Relaxed structures from a DFT study of the gas-phase protolysis AlH(CH3)2 + HCOOH → AlH(HCOO)(CH3) + CH4

They can include metastable forms and fragments. Learned potentials proposed many of the starting structures.

A free molecule (1 Al, 2 C, 5 H and 2 O atoms, singlet), relaxed in ωB97X-D3(BJ):
10
pbc="F F F"
Al -0.602 -0.028 0.447
C -0.561 1.148 -1.094
H -1.378 0.915 -1.798
H 0.388 1.072 -1.651
H -0.687 2.204 -0.797
H -1.798 -0.185 1.467
O 1.099 -0.146 1.357
C 1.2 -1.311 0.866
H 2.08 -1.942 1.076
O 0.258 -1.728 0.126

The reactants' complex (1 Al, 3 C, 9 H and 2 O atoms, singlet), relaxed in ωB97X-D3(BJ):
15
pbc="F F F"
Al 0.185 -0.348 -0.755
C 2.062 0.135 -1.025
H 2.442 0.795 -0.226
H 2.204 0.674 -1.979
H 2.718 -0.752 -1.06
C -1.015 1.222 -0.4
H -0.667 1.926 0.376
H -0.91 1.767 -1.358
H -2.113 1.114 -0.299
H -0.514 -1.489 -1.635
O 0.234 -1.305 0.988
C -0.648 -1.29 1.841
H -0.587 -1.93 2.736
O -1.719 -0.551 1.802
H -1.675 0.032 0.994
